Relaxed structures: amorphous Ge50As19S31

A learned potential made each cell by melting and quenching, and DFT then relaxed it at 0 K.

A cell of the glass, with its volume free (As18Ge48S30), relaxed in r2SCAN+rVV10:
96
Lattice="13.0832 0 0 0 13.0832 0 0 0 13.0832" pbc="T T T"
As 4.138 5.838 0.067
Ge 9.154 1.417 0.231
S 12.016 8.007 0.414
S 0.553 11.415 0.429
Ge 5.182 3.619 0.652
Ge 1.338 2.112 0.89
Ge 10.366 6.581 0.937
Ge 12.789 0.303 1.035
S 4.919 8.76 0.965
Ge 4.101 10.813 1.091
As 11.091 4.246 1.235
S 7.214 4.403 1.31
Ge 0.852 7.239 1.431
Ge 5.716 12.609 1.559
S 10.716 10.852 1.954
Ge 4.579 1.665 2.152
Ge 8.46 10.072 2.229
Ge 1.895 11.059 2.201
S 9.373 1.359 2.486
S 0.303 5.52 2.837
Ge 11.005 12.971 2.812
As 2.376 2.165 3.133
Ge 9.446 7.257 3.153
Ge 0.902 9.036 3.197
S 6.997 11.641 3.18
As 6.997 7.526 3.338
S 3.849 5.141 3.471
Ge 7.019 5.106 3.515
Ge 11.453 9.246 3.626
S 6.112 2.129 3.733
Ge 2.039 12.905 3.849
S 9.322 4.886 4.002
Ge 1.865 5.577 4.485
S 4.136 12.247 4.462
S 11.901 3.01 4.802
S 10.466 12.628 4.975
Ge 6.578 0.304 5.135
Ge 5.247 4.131 5.126
Ge 2.029 7.957 5.151
S 4.214 8.613 5.367
Ge 11.928 10.913 5.49
S 11.597 6.727 5.776
Ge 7.443 7.454 5.771
S 8.344 2.173 5.914
Ge 13 4.602 5.913
S 8.055 9.632 5.913
Ge 0.598 12.669 5.889
Ge 9.457 5.776 6.184
Ge 4.455 10.946 6.388
Ge 5.156 6.699 6.584
Ge 10.729 2.06 6.669
S 2.511 2.428 6.911
S 2.138 11.429 7.097
S 5.564 0.863 7.478
Ge 0.334 1.69 7.475
As 1.48 8.31 7.53
Ge 12.191 7.843 7.743
As 11.395 10.156 7.82
Ge 7.298 2.3 7.896
Ge 8.994 9.6 7.93
As 10.176 4.112 8.023
As 12.587 4.174 8.311
S 6.29 4.266 8.295
As 2.25 6.221 8.582
Ge 3.737 1.674 8.684
As 9.735 12.898 8.851
Ge 4.502 7.164 9.028
S 8.648 7.617 8.977
S 4.421 9.466 9.042
Ge 2.495 12.607 9.073
As 7.982 11.223 9.409
S 0.585 0.632 9.499
As 8.484 1.661 9.937
As 11.842 6.626 9.868
Ge 2.879 10.481 10.326
Ge 7.164 4.612 10.467
Ge 6.247 0.532 10.625
Ge 1.103 7.079 10.582
As 11.361 12.021 10.583
Ge 10.033 8.106 10.777
Ge 3.282 3.104 10.908
As 11.721 2.816 11.15
S 1.134 9.308 11.068
As 5.558 6.495 11.193
Ge 9.529 10.519 11.198
S 5.658 2.876 11.537
Ge 5.839 9.295 11.915
S 4.244 11.352 11.932
Ge 11.228 0.672 12.284
S 2.816 1.353 12.405
As 9.681 3.674 12.35
S 8.841 7.025 12.37
Ge 1.69 5.802 12.614
Ge 7.26 13.044 12.806
Ge 0.024 3.923 12.935
As 7.886 10.676 12.943

A cell of the glass, with its volume free (As20Ge52S32), relaxed in r2SCAN+rVV10:
104
Lattice="13.5064 0 0 0 13.5064 0 0 0 13.5064" pbc="T T T"
S 11.481 0.449 0.03
Ge 8.849 3.238 0.022
As 13.387 3.566 0.181
S 7.066 11.337 0.412
As 2.349 3.993 0.553
S 11.253 9.094 0.606
As 1.488 13.15 0.731
Ge 9.504 1.033 0.87
Ge 6.325 6.138 1
Ge 13.189 1.354 1.244
S 5.7 4.065 1.773
Ge 9.591 4.717 1.875
Ge 12.213 4.854 1.982
S 5.008 7.794 1.954
As 8.436 6.925 2.132
As 0.414 7.028 2.217
S 10.467 11.598 2.368
Ge 2.214 5.364 2.548
Ge 6.779 12.099 2.529
S 5.191 0.218 2.576
Ge 10.934 7.92 2.602
As 0.802 11.921 2.76
Ge 8.987 13.173 2.841
S 2.409 1.959 3.141
As 2.915 10.868 3.523
As 12.334 1.338 3.601
Ge 4.094 6.537 3.562
Ge 1.605 8.77 3.629
Ge 9.494 9.953 3.618
As 8.978 3.465 3.92
Ge 6.486 3.588 3.855
Ge 6.731 9.998 3.891
Ge 1.053 0.419 4.111
As 12.572 3.664 4.228
Ge 1.513 3.756 4.205
Ge 5.796 1.262 4.503
Ge 7.925 6.878 4.677
S 13.171 9.01 4.755
S 9.494 0.062 5.05
As 5.763 5.586 5.106
S 2.889 7.649 5.113
As 9.799 5.418 5.177
Ge 10.273 11.353 5.595
S 6.322 11.553 5.665
As 2.621 11.135 5.996
Ge 3.891 1.412 6.106
Ge 7.344 0.154 6.227
S 12.407 12.01 6.318
Ge 2.667 3.58 6.375
As 1.925 13.465 6.377
Ge 0.267 10.104 6.606
Ge 7.702 8.143 6.89
S 5.493 8.484 6.864
S 7.44 3.069 7.074
Ge 8.902 4.764 7.308
Ge 4.362 5.168 7.25
Ge 5.092 10.637 7.404
S 11.033 8.375 7.533
S 9.196 11.5 7.58
As 0.457 6.476 7.834
As 0.97 2.898 8.057
S 10.934 0.813 8.303
S 7.711 6.346 8.34
Ge 4.73 1.372 8.44
Ge 9.233 9.378 8.41
Ge 5.76 3.619 8.638
S 10.6 4.154 8.606
Ge 2.828 6.613 8.601
Ge 11.525 12.132 8.699
Ge 13.044 8.682 8.782
Ge 6.765 0.148 9.203
S 3.496 8.666 9.205
As 0.143 4.699 9.549
Ge 9.205 0.764 9.723
Ge 2.563 1.909 9.656
Ge 6.198 11.305 9.704
S 2.377 11.738 9.8
Ge 1.593 9.535 10.045
Ge 9.275 3.26 10.197
Ge 7.125 4.49 10.58
Ge 2.33 5.251 10.597
Ge 8.362 10.258 10.643
Ge 0.248 12.707 10.605
S 11.856 9.528 10.71
S 3.618 3.458 10.917
S 1.128 1.209 11.24
As 9.738 12.275 11.182
Ge 4.218 11.668 11.293
S 6.1 8.149 11.37
Ge 6.452 0.672 11.649
S 9.459 6.946 11.568
S 10.503 3.56 12.035
Ge 5.614 6.075 12.003
S 12.98 6.481 12.16
Ge 11.307 7.939 12.196
S 4.335 0.191 12.273
S 6.775 2.864 12.339
Ge 1.487 9.854 12.503
Ge 8.052 8.561 12.554
As 2.88 6.092 12.828
Ge 8.18 13.029 12.936
S 3.66 10.261 12.972
As 13.428 11.685 12.951
Ge 1.019 7.575 13.406

A cell of the glass, with its volume free (As18Ge48S30), relaxed in r2SCAN+rVV10:
96
Lattice="13.2765 0 0 0 13.2765 0 0 0 13.2765" pbc="T T T"
Ge 5.603 9.567 0.284
As 4.136 12.305 0.502
Ge 11.277 0.421 0.567
Ge 5.992 2.71 0.785
S 3.338 8.867 0.849
S 3.581 5.155 0.882
Ge 11.751 2.768 0.984
Ge 9.554 3.864 0.962
Ge 3.982 1.373 1.223
As 9.604 6.292 1.267
As 0.151 12.68 1.26
Ge 7.227 6.137 1.578
As 6.588 8.396 2.345
S 9.937 10.563 2.318
Ge 7.758 2.921 2.431
S 0.055 3.332 2.486
Ge 10.397 12.799 2.689
As 6.637 12.381 2.795
Ge 0.656 1.198 2.871
S 1.194 7.286 3.113
Ge 2.939 8.72 3.177
As 1.839 10.94 3.177
Ge 7.935 10.316 3.263
S 2.988 1.359 3.402
Ge 8.384 0.743 3.478
Ge 10.348 7.608 3.634
As 7.165 4.957 3.768
As 4.657 5.164 3.918
Ge 5.044 7.654 4.133
S 10.289 5.35 4.536
Ge 12.761 8.078 4.454
Ge 3.196 12.51 4.516
Ge 11.741 12.275 4.683
As 5.427 11.633 4.779
Ge 0.095 10.445 4.869
S 13.242 0.729 4.972
S 8.601 1.249 5.636
Ge 7.844 9.614 5.63
S 9.738 8.463 5.828
Ge 10.673 2.408 5.965
As 13.108 6.344 6.213
Ge 5.012 4.914 6.339
As 5.933 8.328 6.381
Ge 9.483 6.036 6.528
S 2.856 9.17 6.641
As 6.151 13.081 6.658
Ge 10.383 12.099 6.841
As 2.545 13.017 6.813
Ge 1.348 10.87 6.966
Ge 6.985 6.209 7.089
S 5.122 2.855 7.236
Ge 7.976 11.503 7.211
Ge 1.786 7.33 7.345
S 0.054 3.572 7.709
S 9.564 3.666 7.654
S 3.329 5.702 7.652
S 11.377 0.607 7.812
S 11.261 10.174 7.768
As 11.391 6.778 7.98
As 4.466 11.988 8.083
Ge 11.502 4.411 8.674
Ge 3.848 2.929 9.146
S 7.614 10.384 9.149
S 8.214 0.628 9.509
Ge 1.078 11.012 9.452
As 7.019 6.134 9.563
S 0.516 1.208 9.749
Ge 1.291 3.408 9.728
Ge 4.277 0.512 9.814
Ge 1.77 7.585 9.841
Ge 11.978 10.702 9.784
Ge 10.425 0.93 9.895
Ge 5.494 8.16 10.07
Ge 5.173 4.772 10.494
Ge 2.001 13.037 10.456
S 13.097 6.717 10.673
S 2.305 9.573 10.677
Ge 7.658 12.047 10.69
Ge 10.963 3.23 10.804
S 9.706 7.844 10.86
S 3.466 6.52 10.968
Ge 11.755 8.674 11.127
As 11.215 12.41 11.418
As 8.923 4.093 11.826
Ge 5.575 13.061 11.809
Ge 10.278 6.128 12.21
S 6.441 7.963 12.169
S 9.279 11.521 12.15
S 12.675 3.405 12.263
S 6.984 1.393 12.543
Ge 1.953 13.161 12.894
S 2.431 2.118 13.071
Ge 5.586 4.992 13.116
Ge 12.765 6.437 13.131
Ge 2.371 6.831 13.195
S 12.389 8.799 13.237

A cell of the glass, with its volume free (As20Ge52S32), relaxed in r2SCAN+rVV10:
104
Lattice="13.5026 0 0 0 13.5026 0 0 0 13.5026" pbc="T T T"
As 10.801 0.05 0.032
S 12.103 11.674 0.038
S 8.822 11.005 0.255
Ge 7.158 9.522 0.366
Ge 6.335 13.082 0.412
As 9.577 3.14 0.536
As 5.189 10.898 0.496
Ge 4.449 1.077 0.703
Ge 12.941 1.098 0.713
S 8.43 6.62 1.073
Ge 1.148 10.025 1.27
S 2.213 11.995 1.388
Ge 7.368 2.565 1.537
Ge 0.564 4.393 1.612
S 2.542 8.327 1.847
S 3.115 4.176 1.871
Ge 11.287 8.586 1.889
Ge 9.713 5.123 2.109
S 7.399 0.36 2.199
As 11.979 6.23 2.313
Ge 7.456 8.228 2.438
Ge 3.761 2.216 2.868
Ge 6.331 4.422 2.868
As 12.959 10.031 2.98
Ge 12.704 0.798 3.312
S 10.594 1.717 3.345
As 5.341 7.317 3.28
Ge 4.051 9.533 3.341
Ge 9.521 9.026 3.505
S 8.495 4.468 4.023
S 9.768 11.309 3.965
S 5.357 2.84 4.296
S 0.158 2.676 4.561
Ge 2.206 1.641 4.741
S 2.274 5.351 4.757
Ge 12.238 6.568 4.754
Ge 11.989 12.033 4.793
Ge 0.121 8.686 4.967
S 6.864 10.448 5.144
Ge 10.035 7.588 5.431
As 2.629 8.837 5.503
Ge 10.183 1.778 5.551
As 1.611 12.909 5.568
Ge 0.258 4.776 5.679
Ge 5.81 7.002 5.671
Ge 8.143 5.996 5.756
As 3.968 12.284 5.769
S 8.091 1.364 6.029
Ge 8.786 11.258 6.088
Ge 3.323 6.572 6.326
S 11.315 0.132 6.605
S 10.808 3.698 6.573
As 12.635 10.298 6.631
Ge 5.846 9.227 6.757
As 3.133 2.386 6.879
As 4.95 0.72 7.034
Ge 10.344 9.446 6.955
Ge 3.561 10.337 7.41
As 1.264 0.839 7.604
Ge 8.954 4.564 7.611
Ge 9.007 13.342 7.672
Ge 13.476 4.494 8.189
S 12.323 6.645 8.306
Ge 2.058 5.93 8.452
S 6.709 11.821 8.57
Ge 6.834 3.458 8.656
Ge 7.24 9.588 8.767
As 2.55 12.668 8.966
Ge 10.085 6.233 9.122
Ge 9.593 8.674 9.161
As 4.264 0.822 9.456
As 10.163 1.882 9.64
S 6.77 5.64 9.619
Ge 0.566 7.477 9.799
S 3.206 4.609 9.924
S 4.092 7.962 9.902
S 10.092 11.771 10.176
S 13.082 0.324 10.271
Ge 5.871 12.749 10.464
Ge 12.315 3.325 10.616
Ge 4.815 5.982 10.617
Ge 0.045 9.872 10.635
Ge 5.82 9.232 10.693
As 8.068 2.425 10.759
Ge 11.026 9.803 10.814
Ge 1.019 12.211 10.913
Ge 11 0.129 11.081
Ge 10.486 4.99 11.198
Ge 13.448 5.727 11.495
As 4.486 11.038 11.627
As 7.712 0.072 11.855
S 7.216 8.171 12.078
As 8.349 4.385 12.28
S 11.545 6.586 12.437
S 2.887 1.125 12.6
S 4.848 6.035 12.895
S 0.384 9.081 12.854
Ge 3.385 4.097 12.993
Ge 2.907 7.783 12.955
S 13.227 3.114 13.247
Ge 1.235 13.177 13.209
S 5.727 2.767 13.344
S 1.447 5.876 13.293
Ge 10.721 9.846 13.293

A cell of the glass, with its volume free (As18Ge48S30), relaxed in r2SCAN+rVV10:
96
Lattice="13.1583 0 0 0 13.1583 0 0 0 13.1583" pbc="T T T"
Ge 4.888 5.82 0.107
S 3.845 9.438 0.062
Ge 9.003 12.741 0.063
Ge 6.829 11.524 0.193
Ge 12.794 0.331 0.302
Ge 4.57 12.584 0.644
Ge 0.788 8.102 0.685
Ge 7.219 9.211 1.027
S 10.314 2.534 1.139
Ge 1.033 4.158 1.052
S 11.688 8.129 1.135
S 4.914 1.644 1.238
Ge 11.129 5.689 1.233
S 8.77 5.794 1.3
Ge 10.745 0.355 1.692
As 1.47 1.278 1.653
Ge 5.053 8.239 1.76
Ge 7.01 1.543 1.924
As 1.9 6.322 1.894
Ge 2.537 12.189 2.048
Ge 1.648 9.874 2.262
Ge 5.541 4.948 2.522
S 8.708 9.174 2.751
Ge 8.482 6.963 3.138
S 7.215 3.365 3.319
S 12.915 10.557 3.322
S 7.284 12.946 3.333
S 5.121 9.789 3.507
Ge 11.733 8.468 3.577
Ge 0.37 1.678 3.848
As 10.589 4.102 3.932
Ge 0.419 6.525 3.85
S 6.359 6.586 3.851
As 3.723 3.954 4.005
Ge 11.228 0.526 4.164
Ge 3.096 9.24 4.233
Ge 3.247 12.622 4.37
Ge 12.988 4.146 4.51
Ge 5.592 0.256 4.816
As 10.017 6.298 4.944
Ge 5.664 2.718 4.96
S 10.692 11.781 5.148
S 1.962 1.091 5.318
As 9.85 2.269 5.378
Ge 2.213 7.214 5.401
As 4.016 5.585 5.836
S 2.893 10.88 5.792
Ge 12.927 11.214 5.825
Ge 8.312 5.735 6.618
S 12.237 9.068 6.569
Ge 6.986 3.618 6.904
As 6.119 12.256 6.929
As 0.221 3.917 6.981
S 6.938 7.499 6.963
Ge 11.354 2.46 7.349
As 8.445 12.955 7.348
Ge 0.919 8.047 7.355
Ge 3.258 4.126 7.743
As 12.607 6.044 8.03
S 11.963 0.419 8.09
S 3.161 1.814 8.192
S 9.172 9.758 8.345
Ge 8.044 1.958 8.405
Ge 10.044 5.438 8.356
S 5.576 4.576 8.495
Ge 4.967 0.525 8.613
Ge 7.782 8.093 8.947
S 3.731 9.825 9.33
As 10.038 3.042 9.353
Ge 1.524 9.353 9.423
S 0.468 11.323 9.421
Ge 8.481 11.578 9.408
As 2.852 5.512 9.735
S 9.058 6.575 9.966
Ge 11.233 1.012 10.166
Ge 4.3 11.876 10.168
As 6.603 1.38 10.277
Ge 0.493 5.646 10.262
Ge 5.52 3.513 10.557
As 3.09 3.348 10.948
As 6.502 11.047 10.909
Ge 6.452 8.58 10.966
S 11.685 8.679 10.978
Ge 12.142 10.841 11.088
Ge 10.123 12.216 11.088
Ge 0.647 7.938 11.295
As 0.034 1.694 11.421
Ge 4.106 7.8 11.657
S 3.37 12.962 11.875
Ge 12.88 4.104 12.041
S 6.569 4.827 11.983
S 10.908 5.138 12.146
S 8.279 8.48 12.333
S 0.149 11.328 12.958
As 8.46 2.01 13.134
S 3.239 4.086 13.08

A cell of the glass, with its volume free (As20Ge52S32), relaxed in r2SCAN+rVV10:
104
Lattice="13.451 0 0 0 13.451 0 0 0 13.451" pbc="T T T"
Ge 4.407 2.096 0.118
S 2.326 5.612 0.209
As 2.154 12.98 0.243
As 6.824 10.241 0.449
As 11.408 12.602 0.404
Ge 7.98 0.638 0.468
As 5.853 4.056 0.627
S 0.583 9.481 0.762
Ge 10.84 7.962 0.978
S 5.709 0.207 1.054
Ge 0.013 0.19 1.288
Ge 0.503 2.672 1.326
Ge 9.4 4.415 1.278
S 8.766 6.708 1.32
Ge 11.963 10.284 1.336
As 4.587 9.833 1.429
As 5.101 7.428 1.704
S 2.888 2.648 1.896
Ge 9.87 0.255 2.168
S 0.115 4.662 2.366
As 2.47 12.223 2.609
Ge 11.427 4.308 2.906
Ge 6.228 3.383 2.963
S 9.098 11.772 3.103
Ge 5.802 0.854 3.31
S 8.444 3.654 3.251
As 3.461 6.434 3.26
Ge 3.342 0.933 3.43
S 10.841 8.158 3.373
As 0.253 12.891 3.608
As 12.748 10.609 3.654
As 6.945 6.583 3.889
S 6.767 10.126 4.019
S 11.855 2.59 4.249
Ge 10.811 6.17 4.365
As 5.133 5.053 4.564
Ge 9.929 1.389 4.729
Ge 10.613 11.292 4.723
S 2.692 9.998 4.776
Ge 6.223 12.155 4.923
Ge 3.783 8.056 5.102
Ge 6.199 8.408 5.419
As 2.522 1.954 5.51
Ge 8.66 6.098 5.572
Ge 3.992 11.518 5.831
S 11.198 13.194 5.807
S 6.743 2.222 5.982
S 1.083 5.501 6.056
Ge 12.443 6.373 6.177
S 12.596 8.611 6.329
Ge 9.312 10.363 6.711
Ge 8.031 3.999 6.751
Ge 2.562 13.266 6.792
Ge 4.627 2.304 6.854
Ge 2.43 7.152 6.903
Ge 8.124 8.135 7.003
Ge 7.678 12.274 7.003
Ge 0.411 11.907 7.063
As 9.878 2.488 7.185
Ge 13.362 2.595 7.416
S 4.526 10.201 7.608
Ge 0.652 8.454 7.971
S 4.296 0.498 8.179
Ge 8.854 0.554 8.345
As 11.188 5.836 8.256
Ge 4.885 4.098 8.525
S 10.691 10.55 8.546
As 12.995 0.237 8.617
S 7.041 4.839 8.562
Ge 6.037 11.412 8.728
Ge 3.5 6.071 8.795
S 1.68 3.136 8.87
As 11.445 3.468 8.856
S 1.208 10.458 8.867
Ge 10.79 12.725 9.164
Ge 7.604 7.558 9.419
Ge 13.166 6.702 9.462
S 4.959 7.476 9.779
Ge 1.553 5.119 9.998
S 7.241 9.899 10.03
As 7.411 1.115 10.291
S 0.616 13.363 10.538
S 4.997 12.16 10.625
S 5.076 3.467 10.68
Ge 10.12 7.612 10.727
Ge 13.235 11.19 10.808
As 8.84 3.026 10.963
Ge 3.311 1.947 11.217
S 12.562 8.064 11.193
Ge 5.976 6.029 11.491
Ge 10.455 13.215 11.601
Ge 5.637 10.274 11.725
S 10.673 2.013 11.866
S 10.475 5.607 11.854
As 8.086 12.76 11.858
Ge 2.08 4.014 12.089
S 9.486 9.031 12.475
S 0.108 3.066 12.632
Ge 3.564 9.297 12.64
Ge 1.526 10.768 12.607
Ge 12.4 6.351 12.947
Ge 4.056 6.86 12.975
Ge 7.51 7.877 13.058
Ge 7.935 3.023 13.262
